Relaxed structures from a DFT study of an adlayer of SiH3 on Si-terminated C54-TiSi2(111)

They can include metastable forms and reference structures, such as a clean host or a free molecule. Learned potentials proposed many of the starting structures, and made any amorphous part.

A slab (H3Si49Ti24), relaxed in rev-vdW-DF2 with the first 30 atoms held:
76
Lattice="11.8869 0 0 -3.2621 11.4608 0 0 0 25" pbc="T T F"
Si 0.07 2.651 6
Si 6.014 2.651 6
Si 2.945 6.471 6
Si 8.889 6.471 6
Si -0.123 10.292 6
Si 5.82 10.292 6
Si 3.042 1.896 6.934
Si 8.986 1.896 6.934
Si -0.026 5.716 6.934
Si 5.917 5.716 6.934
Si 2.849 9.536 6.934
Si 8.792 9.536 6.934
Ti 5.072 0.384 7.256
Ti 11.016 0.384 7.256
Ti 2.004 4.204 7.256
Ti 7.947 4.204 7.256
Ti -1.065 8.024 7.256
Ti 4.879 8.024 7.256
Ti -0.968 3.448 8.19
Ti 4.975 3.448 8.19
Ti 1.907 7.269 8.19
Ti 7.85 7.269 8.19
Ti -1.162 11.089 8.19
Ti 4.782 11.089 8.19
Si 1.062 1.936 8.512
Si 7.005 1.936 8.512
Si 3.937 5.757 8.512
Si 9.88 5.757 8.512
Si 0.868 9.577 8.512
Si 6.812 9.577 8.512
Si 3.998 1.207 9.456
Si 9.934 1.213 9.452
Si 0.926 5.028 9.462
Si 6.866 5.029 9.455
Si -2.156 8.866 9.452
Si 3.8 8.854 9.456
Si 2.921 3.449 9.727
Si 8.854 3.45 9.722
Si 5.801 7.283 9.736
Si 2.729 11.093 9.728
Si 8.663 11.103 9.736
Si -0.179 7.286 9.76
Si -0.051 2.693 10.538
Si 5.893 2.697 10.539
Si 2.864 6.535 10.506
Si 8.783 6.544 10.511
Si -0.251 10.322 10.523
Si 5.702 10.337 10.542
Ti 1.992 1.18 11.129
Ti 7.932 1.18 11.117
Ti -1.089 4.989 11.109
Ti 4.857 4.996 11.127
Ti 1.806 8.818 11.143
Ti 7.744 8.822 11.147
Ti 4.953 0.466 11.879
Ti 10.846 0.454 11.893
Ti 1.866 4.252 11.891
Ti 7.785 4.258 11.886
Ti 4.727 8.107 11.883
Ti -1.236 8.109 12.003
Si 3.808 2.74 12.248
Si 9.741 2.752 12.25
Si 0.707 6.509 12.344
Si 6.636 6.567 12.27
Si -2.36 10.415 12.274
Si 3.601 10.391 12.274
Si 8.947 6.377 12.841
Si 0.185 2.626 12.897
Si 6.138 2.612 12.905
Si 3.078 6.428 12.858
Si 5.937 10.258 12.903
Si -0.029 10.376 12.859
H -1.277 8.213 14.082
Si -0.085 7.287 14.422
H 0.878 8.138 15.186
H -0.68 6.229 15.294

A slab (H3Si49Ti24), relaxed in rev-vdW-DF2 with the first 30 atoms held:
76
Lattice="11.8869 0 0 -3.2621 11.4608 0 0 0 25" pbc="T T F"
Si 0.07 2.651 6
Si 6.014 2.651 6
Si 2.945 6.471 6
Si 8.889 6.471 6
Si -0.123 10.292 6
Si 5.82 10.292 6
Si 3.042 1.896 6.934
Si 8.986 1.896 6.934
Si -0.026 5.716 6.934
Si 5.917 5.716 6.934
Si 2.849 9.536 6.934
Si 8.792 9.536 6.934
Ti 5.072 0.384 7.256
Ti 11.016 0.384 7.256
Ti 2.004 4.204 7.256
Ti 7.947 4.204 7.256
Ti -1.065 8.024 7.256
Ti 4.879 8.024 7.256
Ti -0.968 3.448 8.19
Ti 4.975 3.448 8.19
Ti 1.907 7.269 8.19
Ti 7.85 7.269 8.19
Ti -1.162 11.089 8.19
Ti 4.782 11.089 8.19
Si 1.062 1.936 8.512
Si 7.005 1.936 8.512
Si 3.937 5.757 8.512
Si 9.88 5.757 8.512
Si 0.868 9.577 8.512
Si 6.812 9.577 8.512
Si 9.935 1.207 9.446
Si 4.003 1.214 9.456
Si 0.912 5.034 9.452
Si 6.872 5.03 9.461
Si -2.144 8.849 9.455
Si 3.806 8.846 9.459
Si 2.91 3.456 9.746
Si 8.868 3.451 9.72
Si -0.147 7.276 9.736
Si 5.801 7.27 9.727
Si 2.73 11.089 9.733
Si 8.67 11.096 9.721
Si 5.912 2.709 10.544
Si 2.813 6.499 10.526
Si 8.768 6.523 10.545
Si -0.24 10.33 10.542
Si 5.694 10.336 10.545
Si -0.032 2.729 10.602
Ti 1.997 1.175 11.115
Ti 7.947 1.185 11.125
Ti -1.085 5.008 11.117
Ti 4.866 5.004 11.139
Ti 1.8 8.817 11.127
Ti 7.74 8.821 11.124
Ti 4.941 0.435 11.898
Ti 10.863 0.41 11.884
Ti 7.833 4.251 11.903
Ti -1.214 8.087 11.898
Ti 4.762 8.094 11.886
Ti 1.873 4.252 11.984
Si 3.846 2.724 12.207
Si 9.856 2.756 12.214
Si -2.315 10.376 12.238
Si 0.729 6.572 12.266
Si 6.7 6.557 12.259
Si 3.631 10.386 12.256
Si 6.169 2.589 12.908
Si 9.038 6.413 12.906
Si 3.069 6.518 12.865
Si 5.965 10.233 12.914
Si 0.013 10.252 12.907
Si 0.286 2.284 12.993
H 2.251 4.448 13.928
Si 1.276 3.488 14.685
H 2.212 2.69 15.531
H 0.395 4.366 15.509

A slab (H3Si49Ti24), relaxed in rev-vdW-DF2 with the first 30 atoms held:
76
Lattice="11.8869 0 0 -3.2621 11.4608 0 0 0 25" pbc="T T F"
Si 0.07 2.651 6
Si 6.014 2.651 6
Si 2.945 6.471 6
Si 8.889 6.471 6
Si -0.123 10.292 6
Si 5.82 10.292 6
Si 3.042 1.896 6.934
Si 8.986 1.896 6.934
Si -0.026 5.716 6.934
Si 5.917 5.716 6.934
Si 2.849 9.536 6.934
Si 8.792 9.536 6.934
Ti 5.072 0.384 7.256
Ti 11.016 0.384 7.256
Ti 2.004 4.204 7.256
Ti 7.947 4.204 7.256
Ti -1.065 8.024 7.256
Ti 4.879 8.024 7.256
Ti -0.968 3.448 8.19
Ti 4.975 3.448 8.19
Ti 1.907 7.269 8.19
Ti 7.85 7.269 8.19
Ti -1.162 11.089 8.19
Ti 4.782 11.089 8.19
Si 1.062 1.936 8.512
Si 7.005 1.936 8.512
Si 3.937 5.757 8.512
Si 9.88 5.757 8.512
Si 0.868 9.577 8.512
Si 6.812 9.577 8.512
Si 9.93 1.228 9.449
Si 4.004 1.212 9.452
Si 0.92 5.029 9.454
Si 6.871 5.028 9.457
Si 3.803 8.844 9.459
Si -2.146 8.856 9.457
Si 2.919 3.445 9.733
Si 8.867 3.46 9.723
Si -0.146 7.274 9.731
Si 5.794 7.263 9.728
Si 2.73 11.095 9.733
Si 8.66 11.112 9.742
Si 5.898 2.695 10.54
Si 2.818 6.509 10.54
Si 8.772 6.517 10.544
Si -0.222 10.348 10.54
Si 5.704 10.358 10.507
Si -0.055 2.705 10.615
Ti 2.011 1.185 11.112
Ti 7.939 1.186 11.137
Ti -1.081 5.008 11.107
Ti 4.869 4.994 11.123
Ti 1.798 8.816 11.128
Ti 7.734 8.814 11.126
Ti 4.924 0.448 11.893
Ti 7.831 4.247 11.898
Ti 1.859 4.258 11.892
Ti -1.19 8.075 11.901
Ti 4.73 8.062 11.896
Ti 10.905 0.436 12.023
Si 9.866 2.768 12.237
Si 6.697 6.548 12.244
Si -2.283 10.357 12.177
Si 3.804 2.742 12.286
Si 0.753 6.558 12.257
Si 3.604 10.385 12.255
Si 5.926 10.172 12.831
Si 6.147 2.609 12.897
Si 3.085 6.402 12.903
Si 9.027 6.435 12.907
Si 0.034 10.217 12.905
Si 0.396 2.575 13.065
H 7.513 11.438 13.921
Si -0.134 0.993 14.661
H 0.924 0.155 15.305
H 10.805 1.523 15.69

A slab (H3Si49Ti24), relaxed in rev-vdW-DF2 with the first 30 atoms held:
76
Lattice="11.8869 0 0 -3.2621 11.4608 0 0 0 25" pbc="T T F"
Si 0.07 2.651 6
Si 6.014 2.651 6
Si 2.945 6.471 6
Si 8.889 6.471 6
Si -0.123 10.292 6
Si 5.82 10.292 6
Si 3.042 1.896 6.934
Si 8.986 1.896 6.934
Si -0.026 5.716 6.934
Si 5.917 5.716 6.934
Si 2.849 9.536 6.934
Si 8.792 9.536 6.934
Ti 5.072 0.384 7.256
Ti 11.016 0.384 7.256
Ti 2.004 4.204 7.256
Ti 7.947 4.204 7.256
Ti -1.065 8.024 7.256
Ti 4.879 8.024 7.256
Ti -0.968 3.448 8.19
Ti 4.975 3.448 8.19
Ti 1.907 7.269 8.19
Ti 7.85 7.269 8.19
Ti -1.162 11.089 8.19
Ti 4.782 11.089 8.19
Si 1.062 1.936 8.512
Si 7.005 1.936 8.512
Si 3.937 5.757 8.512
Si 9.88 5.757 8.512
Si 0.868 9.577 8.512
Si 6.812 9.577 8.512
Si 3.796 8.864 9.447
Si 3.989 1.211 9.451
Si 9.935 1.214 9.462
Si 0.923 5.029 9.453
Si 6.86 5.033 9.458
Si -2.146 8.853 9.464
Si 2.914 3.457 9.727
Si -0.148 7.272 9.719
Si 5.771 7.281 9.742
Si 2.724 11.099 9.726
Si 8.669 11.098 9.738
Si 8.858 3.464 9.752
Si -0.045 2.708 10.537
Si 5.894 2.713 10.508
Si 2.822 6.532 10.546
Si 8.759 6.501 10.475
Si -0.244 10.347 10.542
Si 5.698 10.335 10.538
Ti 1.989 1.186 11.126
Ti 7.928 1.183 11.138
Ti -1.073 5.016 11.135
Ti 4.85 4.995 11.092
Ti 1.793 8.83 11.109
Ti 7.734 8.804 11.179
Ti 4.902 0.44 11.886
Ti 10.879 0.449 11.9
Ti 1.854 4.278 11.889
Ti -1.158 8.132 11.87
Ti 4.71 8.1 11.898
Ti 7.801 4.277 12.01
Si 9.754 2.744 12.242
Si 3.792 2.76 12.258
Si 0.757 6.581 12.255
Si -2.328 10.393 12.254
Si 3.598 10.397 12.251
Si 6.53 6.518 12.542
Si 6.11 2.537 12.836
Si 9.03 6.561 12.766
Si 0.201 2.611 12.898
Si 3.108 6.4 12.904
Si 0.01 10.268 12.912
Si 5.931 10.282 12.895
H 8.009 4.155 13.974
Si 7.016 5.288 14.483
H 5.9 4.598 15.21
H 7.91 5.981 15.467

A slab (H12Si52Ti24), relaxed in rev-vdW-DF2 with the first 30 atoms held:
88
Lattice="11.8869 0 0 -3.2621 11.4608 0 0 0 25" pbc="T T F"
Si 0.07 2.651 6
Si 6.014 2.651 6
Si 2.945 6.471 6
Si 8.889 6.471 6
Si -0.123 10.292 6
Si 5.82 10.292 6
Si 3.042 1.896 6.934
Si 8.986 1.896 6.934
Si -0.026 5.716 6.934
Si 5.917 5.716 6.934
Si 2.849 9.536 6.934
Si 8.792 9.536 6.934
Ti 5.072 0.384 7.256
Ti 11.016 0.384 7.256
Ti 2.004 4.204 7.256
Ti 7.947 4.204 7.256
Ti -1.065 8.024 7.256
Ti 4.879 8.024 7.256
Ti -0.968 3.448 8.19
Ti 4.975 3.448 8.19
Ti 1.907 7.269 8.19
Ti 7.85 7.269 8.19
Ti -1.162 11.089 8.19
Ti 4.782 11.089 8.19
Si 1.062 1.936 8.512
Si 7.005 1.936 8.512
Si 3.937 5.757 8.512
Si 9.88 5.757 8.512
Si 0.868 9.577 8.512
Si 6.812 9.577 8.512
Si 9.913 1.234 9.445
Si 6.857 5.039 9.442
Si 3.976 1.23 9.46
Si 0.908 5.052 9.46
Si -2.169 8.872 9.455
Si 3.788 8.86 9.452
Si 8.851 3.472 9.716
Si 5.787 7.283 9.707
Si 2.699 11.121 9.748
Si 2.888 3.478 9.752
Si -0.189 7.294 9.753
Si 8.624 11.122 9.755
Si -0.052 2.704 10.489
Si 5.919 2.696 10.492
Si 2.847 6.515 10.486
Si 8.78 6.538 10.506
Si -0.216 10.357 10.461
Si 5.742 10.373 10.484
Ti 7.932 1.18 11.15
Ti -1.09 5.001 11.124
Ti 4.858 5 11.124
Ti 1.781 8.811 11.129
Ti 7.719 8.811 11.113
Ti 1.986 1.176 11.153
Ti 7.787 4.312 11.844
Ti 4.75 8.118 11.845
Ti 4.94 0.499 11.963
Ti 10.815 0.497 11.973
Ti 1.858 4.316 11.968
Ti -1.261 8.101 11.97
Si 6.611 6.568 12.244
Si 9.66 2.788 12.29
Si 3.745 2.725 12.392
Si 0.656 6.543 12.419
Si 3.539 10.328 12.365
Si -2.454 10.358 12.414
Si 0.083 2.733 12.801
Si 6.109 2.751 12.824
Si 8.913 6.436 12.845
Si 3.02 6.594 12.812
Si 5.889 10.231 12.815
Si -0.106 10.36 12.761
H 4.89 0.616 14.097
H 1.791 4.456 14.09
H -1.327 8.252 14.124
H 10.748 0.638 14.188
Si 2.823 11.166 14.443
Si 3.011 3.582 14.452
Si -0.162 7.311 14.482
Si 8.64 11.137 14.491
H 7.071 0.574 15.157
H 3.974 4.483 15.157
H 1.018 0.47 15.266
H -0.779 6.246 15.334
H 0.792 8.146 15.275
H 8.037 10.056 15.334
H 2.455 2.558 15.389
H 2.244 10.142 15.365

A slab (H12Si52Ti24), relaxed in rev-vdW-DF2 with the first 30 atoms held:
88
Lattice="11.8869 0 0 -3.2621 11.4608 0 0 0 25" pbc="T T F"
Si 0.07 2.651 6
Si 6.014 2.651 6
Si 2.945 6.471 6
Si 8.889 6.471 6
Si -0.123 10.292 6
Si 5.82 10.292 6
Si 3.042 1.896 6.934
Si 8.986 1.896 6.934
Si -0.026 5.716 6.934
Si 5.917 5.716 6.934
Si 2.849 9.536 6.934
Si 8.792 9.536 6.934
Ti 5.072 0.384 7.256
Ti 11.016 0.384 7.256
Ti 2.004 4.204 7.256
Ti 7.947 4.204 7.256
Ti -1.065 8.024 7.256
Ti 4.879 8.024 7.256
Ti -0.968 3.448 8.19
Ti 4.975 3.448 8.19
Ti 1.907 7.269 8.19
Ti 7.85 7.269 8.19
Ti -1.162 11.089 8.19
Ti 4.782 11.089 8.19
Si 1.062 1.936 8.512
Si 7.005 1.936 8.512
Si 3.937 5.757 8.512
Si 9.88 5.757 8.512
Si 0.868 9.577 8.512
Si 6.812 9.577 8.512
Si 3.983 1.233 9.445
Si 9.925 1.212 9.435
Si -2.167 8.87 9.442
Si 0.896 5.037 9.457
Si 6.865 5.033 9.457
Si 3.785 8.867 9.461
Si 2.893 3.463 9.728
Si 8.86 3.454 9.692
Si 5.771 7.294 9.748
Si 8.668 11.117 9.715
Si -0.184 7.298 9.76
Si 2.693 11.116 9.755
Si 5.906 2.698 10.526
Si 2.837 6.522 10.457
Si 8.813 6.558 10.484
Si -0.242 10.33 10.492
Si 5.728 10.339 10.503
Si -0.043 2.722 10.586
Ti 1.991 1.178 11.13
Ti 7.946 1.193 11.134
Ti -1.107 4.992 11.097
Ti 4.845 4.998 11.117
Ti 1.797 8.804 11.159
Ti 7.743 8.816 11.156
Ti 10.866 0.46 11.847
Ti 7.863 4.259 11.858
Ti 4.951 0.493 11.987
Ti 1.859 4.243 11.959
Ti -1.247 8.129 11.977
Ti 4.752 8.118 11.97
Si 3.825 2.747 12.176
Si 9.831 2.758 12.2
Si -2.401 10.406 12.281
Si 0.611 6.484 12.44
Si 6.629 6.482 12.368
Si 3.584 10.362 12.361
Si 8.98 6.39 12.814
Si 2.975 6.515 12.755
Si 5.95 10.349 12.844
Si -0.094 10.37 12.805
Si 6.118 2.775 12.873
Si 0.256 2.331 12.98
H 2.344 4.387 13.901
H 4.891 0.612 14.118
H 4.707 8.22 14.107
H -1.304 8.299 14.101
Si 5.865 7.262 14.449
Si 2.861 11.202 14.438
Si -0.189 7.31 14.488
Si 1.416 3.388 14.665
H 7.09 0.636 15.143
H 6.841 8.086 15.227
H 5.232 6.216 15.314
H 0.8 8.118 15.266
H 2.391 2.499 15.366
H -0.881 6.319 15.37
H 2.337 10.15 15.364
H 0.646 4.221 15.634

A slab (H12Si52Ti24), relaxed in rev-vdW-DF2 with the first 30 atoms held:
88
Lattice="11.8869 0 0 -3.2621 11.4608 0 0 0 25" pbc="T T F"
Si 0.07 2.651 6
Si 6.014 2.651 6
Si 2.945 6.471 6
Si 8.889 6.471 6
Si -0.123 10.292 6
Si 5.82 10.292 6
Si 3.042 1.896 6.934
Si 8.986 1.896 6.934
Si -0.026 5.716 6.934
Si 5.917 5.716 6.934
Si 2.849 9.536 6.934
Si 8.792 9.536 6.934
Ti 5.072 0.384 7.256
Ti 11.016 0.384 7.256
Ti 2.004 4.204 7.256
Ti 7.947 4.204 7.256
Ti -1.065 8.024 7.256
Ti 4.879 8.024 7.256
Ti -0.968 3.448 8.19
Ti 4.975 3.448 8.19
Ti 1.907 7.269 8.19
Ti 7.85 7.269 8.19
Ti -1.162 11.089 8.19
Ti 4.782 11.089 8.19
Si 1.062 1.936 8.512
Si 7.005 1.936 8.512
Si 3.937 5.757 8.512
Si 9.88 5.757 8.512
Si 0.868 9.577 8.512
Si 6.812 9.577 8.512
Si -2.161 8.873 9.447
Si 3.782 8.873 9.447
Si 3.983 1.217 9.453
Si 9.926 1.217 9.453
Si 0.899 5.055 9.455
Si 6.842 5.055 9.455
Si 2.881 3.474 9.745
Si 8.825 3.474 9.745
Si 2.713 11.103 9.711
Si 8.657 11.102 9.711
Si -0.185 7.311 9.761
Si 5.759 7.311 9.761
Si -0.013 2.728 10.471
Si 5.93 2.728 10.471
Si 2.859 6.537 10.469
Si 8.802 6.537 10.469
Si -0.248 10.33 10.522
Si 5.695 10.33 10.522
Ti 1.964 1.179 11.1
Ti 7.908 1.179 11.1
Ti -1.087 4.982 11.147
Ti 4.856 4.982 11.147
Ti 1.803 8.826 11.155
Ti 7.746 8.825 11.155
Ti 4.933 0.473 11.851
Ti 10.877 0.472 11.852
Ti 1.83 4.295 11.957
Ti 7.773 4.295 11.957
Ti -1.219 8.166 11.983
Ti 4.724 8.166 11.983
Si -2.375 10.423 12.261
Si 3.568 10.423 12.263
Si 3.707 2.681 12.387
Si 9.651 2.681 12.386
Si 0.638 6.54 12.402
Si 6.58 6.54 12.403
Si 0.117 2.611 12.795
Si 6.06 2.612 12.795
Si 2.984 6.525 12.774
Si 8.926 6.527 12.774
Si -0.051 10.427 12.861
Si 5.893 10.427 12.861
H 1.78 4.418 14.136
H 7.726 4.418 14.137
H -1.29 8.298 14.145
H 4.652 8.302 14.14
Si 2.914 3.435 14.469
Si 8.86 3.435 14.469
Si -0.096 7.387 14.471
Si 5.843 7.388 14.471
H 0.902 8.246 15.18
H 6.84 8.246 15.182
H 2.27 2.375 15.305
H 8.217 2.373 15.304
H 3.901 4.227 15.266
H 9.848 4.226 15.265
H -0.657 6.349 15.389
H 5.274 6.354 15.39

A slab (H12Si52Ti24), relaxed in rev-vdW-DF2 with the first 30 atoms held:
88
Lattice="11.8869 0 0 -3.2621 11.4608 0 0 0 25" pbc="T T F"
Si 0.07 2.651 6
Si 6.014 2.651 6
Si 2.945 6.471 6
Si 8.889 6.471 6
Si -0.123 10.292 6
Si 5.82 10.292 6
Si 3.042 1.896 6.934
Si 8.986 1.896 6.934
Si -0.026 5.716 6.934
Si 5.917 5.716 6.934
Si 2.849 9.536 6.934
Si 8.792 9.536 6.934
Ti 5.072 0.384 7.256
Ti 11.016 0.384 7.256
Ti 2.004 4.204 7.256
Ti 7.947 4.204 7.256
Ti -1.065 8.024 7.256
Ti 4.879 8.024 7.256
Ti -0.968 3.448 8.19
Ti 4.975 3.448 8.19
Ti 1.907 7.269 8.19
Ti 7.85 7.269 8.19
Ti -1.162 11.089 8.19
Ti 4.782 11.089 8.19
Si 1.062 1.936 8.512
Si 7.005 1.936 8.512
Si 3.937 5.757 8.512
Si 9.88 5.757 8.512
Si 0.868 9.577 8.512
Si 6.812 9.577 8.512
Si 3.976 1.224 9.443
Si 9.92 1.226 9.448
Si 0.92 5.029 9.443
Si 6.873 5.037 9.441
Si -2.164 8.868 9.455
Si 3.772 8.865 9.451
Si 2.917 3.458 9.698
Si 8.859 3.456 9.716
Si -0.179 7.282 9.725
Si 5.768 7.28 9.722
Si 2.704 11.132 9.762
Si 8.638 11.128 9.76
Si -0.06 2.681 10.529
Si 5.898 2.675 10.524
Si 8.798 6.549 10.515
Si -0.212 10.367 10.463
Si 5.722 10.354 10.467
Si 2.864 6.566 10.591
Ti -1.083 5 11.113
Ti 4.862 4.991 11.084
Ti 1.783 8.832 11.106
Ti 7.72 8.809 11.126
Ti 2.001 1.183 11.167
Ti 7.944 1.182 11.163
Ti 1.883 4.245 11.836
Ti 7.827 4.279 11.856
Ti 4.943 0.512 11.986
Ti 10.867 0.505 11.988
Ti -1.199 8.068 11.976
Ti 4.737 8.057 11.963
Si 3.799 2.76 12.246
Si 0.831 6.531 12.229
Si 6.678 6.53 12.153
Si 9.732 2.776 12.272
Si -2.416 10.325 12.4
Si 3.516 10.307 12.428
Si -0.069 10.333 12.769
Si 5.879 10.304 12.771
Si 0.17 2.766 12.873
Si 6.113 2.777 12.866
Si 8.959 6.41 12.858
Si 3.2 6.065 12.984
H 5.185 8.225 13.902
H -1.162 8.109 14.037
H 10.815 0.629 14.136
H 4.891 0.665 14.088
Si 0.11 7.276 14.34
Si 8.712 11.135 14.472
Si 2.808 11.209 14.476
Si 4.305 7.182 14.666
H 0.995 8.199 15.11
H 1.08 0.496 15.232
H 7.066 0.63 15.161
H -0.383 6.165 15.215
H 5.314 6.341 15.376
H 8.093 10.093 15.352
H 2.187 10.262 15.451
H 3.501 7.989 15.63

A slab (H18Si54Ti24), relaxed in rev-vdW-DF2 with the first 30 atoms held:
96
Lattice="11.8869 0 0 -3.2621 11.4608 0 0 0 25" pbc="T T F"
Si 0.07 2.651 6
Si 6.014 2.651 6
Si 2.945 6.471 6
Si 8.889 6.471 6
Si -0.123 10.292 6
Si 5.82 10.292 6
Si 3.042 1.896 6.934
Si 8.986 1.896 6.934
Si -0.026 5.716 6.934
Si 5.917 5.716 6.934
Si 2.849 9.536 6.934
Si 8.792 9.536 6.934
Ti 5.072 0.384 7.256
Ti 11.016 0.384 7.256
Ti 2.004 4.204 7.256
Ti 7.947 4.204 7.256
Ti -1.065 8.024 7.256
Ti 4.879 8.024 7.256
Ti -0.968 3.448 8.19
Ti 4.975 3.448 8.19
Ti 1.907 7.269 8.19
Ti 7.85 7.269 8.19
Ti -1.162 11.089 8.19
Ti 4.782 11.089 8.19
Si 1.062 1.936 8.512
Si 7.005 1.936 8.512
Si 3.937 5.757 8.512
Si 9.88 5.757 8.512
Si 0.868 9.577 8.512
Si 6.812 9.577 8.512
Si 3.972 1.23 9.449
Si 9.916 1.229 9.45
Si 0.904 5.05 9.449
Si 6.847 5.05 9.449
Si -2.165 8.87 9.449
Si 3.779 8.87 9.45
Si 2.885 3.48 9.732
Si 8.828 3.48 9.732
Si -0.184 7.3 9.732
Si 5.76 7.3 9.732
Si 2.691 11.12 9.732
Si 8.634 11.12 9.732
Si -0.022 2.694 10.485
Si 5.921 2.695 10.485
Si 2.853 6.515 10.485
Si 8.797 6.515 10.485
Si -0.215 10.335 10.485
Si 5.728 10.335 10.485
Ti 1.985 1.156 11.119
Ti 7.927 1.156 11.12
Ti -1.085 4.976 11.119
Ti 4.86 4.977 11.12
Ti 1.791 8.797 11.12
Ti 7.734 8.796 11.119
Ti 4.923 0.486 11.923
Ti 10.868 0.486 11.923
Ti 1.855 4.307 11.923
Ti 7.799 4.307 11.922
Ti -1.213 8.127 11.922
Ti 4.731 8.127 11.922
Si 3.691 2.73 12.379
Si 9.634 2.73 12.379
Si 0.622 6.551 12.376
Si 6.565 6.55 12.382
Si -2.446 10.371 12.376
Si 3.496 10.37 12.383
Si 0.108 2.709 12.809
Si 6.053 2.709 12.808
Si 2.983 6.53 12.809
Si 8.928 6.53 12.809
Si -0.085 10.348 12.809
Si 5.859 10.35 12.808
Si 2.931 3.448 14.607
Si 8.88 3.447 14.61
Si -0.139 7.272 14.605
Si 5.812 7.263 14.612
Si 2.745 11.085 14.611
Si 8.68 11.09 14.605
H 4.932 0.618 14.937
H 1.859 4.44 14.944
H 7.807 4.44 14.943
H -1.211 8.263 14.949
H 4.74 8.259 14.941
H 10.872 0.62 14.952
H 1.324 0.136 15.216
H 7.27 0.139 15.229
H 2.547 2.152 15.249
H 4.197 3.957 15.223
H 10.145 3.957 15.226
H -0.52 5.976 15.247
H 1.129 7.78 15.218
H 7.077 7.772 15.23
H 8.299 9.793 15.245
H 8.494 2.153 15.255
H 5.422 5.971 15.257
H 2.357 9.794 15.259

A slab (H18Si54Ti24), relaxed in rev-vdW-DF2 with the first 30 atoms held:
96
Lattice="11.8869 0 0 -3.2621 11.4608 0 0 0 25" pbc="T T F"
Si 0.07 2.651 6
Si 6.014 2.651 6
Si 2.945 6.471 6
Si 8.889 6.471 6
Si -0.123 10.292 6
Si 5.82 10.292 6
Si 3.042 1.896 6.934
Si 8.986 1.896 6.934
Si -0.026 5.716 6.934
Si 5.917 5.716 6.934
Si 2.849 9.536 6.934
Si 8.792 9.536 6.934
Ti 5.072 0.384 7.256
Ti 11.016 0.384 7.256
Ti 2.004 4.204 7.256
Ti 7.947 4.204 7.256
Ti -1.065 8.024 7.256
Ti 4.879 8.024 7.256
Ti -0.968 3.448 8.19
Ti 4.975 3.448 8.19
Ti 1.907 7.269 8.19
Ti 7.85 7.269 8.19
Ti -1.162 11.089 8.19
Ti 4.782 11.089 8.19
Si 1.062 1.936 8.512
Si 7.005 1.936 8.512
Si 3.937 5.757 8.512
Si 9.88 5.757 8.512
Si 0.868 9.577 8.512
Si 6.812 9.577 8.512
Si 3.974 1.235 9.437
Si 9.923 1.227 9.436
Si 0.904 5.043 9.443
Si -2.169 8.869 9.437
Si 3.783 8.862 9.435
Si 6.835 5.046 9.452
Si 2.891 3.481 9.735
Si 8.837 3.469 9.725
Si -0.178 7.286 9.712
Si 2.707 11.107 9.709
Si 8.637 11.12 9.742
Si 5.765 7.305 9.752
Si -0.033 2.701 10.498
Si 2.842 6.505 10.479
Si 8.778 6.518 10.479
Si 5.718 10.328 10.485
Si -0.211 10.358 10.502
Si 5.935 2.734 10.564
Ti 1.993 1.183 11.138
Ti 7.94 1.158 11.114
Ti -1.105 4.98 11.092
Ti 4.862 5.011 11.133
Ti 1.79 8.784 11.088
Ti 7.744 8.811 11.143
Ti 4.938 0.419 11.907
Ti -1.184 8.1 11.914
Ti 10.891 0.481 11.965
Ti 1.886 4.296 11.971
Ti 7.813 4.279 11.956
Ti 4.735 8.137 11.968
Si 9.711 2.729 12.184
Si 3.854 2.712 12.298
Si 0.634 6.541 12.282
Si -2.344 10.351 12.322
Si 3.52 10.359 12.251
Si 6.614 6.521 12.41
Si 0.094 2.748 12.821
Si 9.008 6.511 12.8
Si 2.927 6.597 12.795
Si 0.042 10.223 12.844
Si 5.811 10.412 12.803
Si 6.236 2.331 12.929
H 8.184 4.443 13.939
H 1.907 4.374 14.046
H 10.875 0.571 14.104
H 4.683 8.275 14.082
Si 3.152 3.521 14.391
Si -3.051 11.15 14.42
Si -0.494 7.353 14.532
Si 5.881 7.381 14.467
Si 2.325 11.252 14.516
Si 7.346 3.36 14.676
H 6.979 0.101 15.022
H -0.855 5.97 15.012
H 2.06 9.857 15.022
H 1.179 0.574 15.135
H 4.063 4.455 15.114
H 0.873 7.641 15.098
H 6.847 8.27 15.176
H 4.692 0.685 15.336
H 2.62 2.474 15.313
H 8.376 2.506 15.339
H -1.413 8.291 15.265
H 8.303 10.091 15.328
H 5.284 6.387 15.409
H 6.529 4.113 15.671
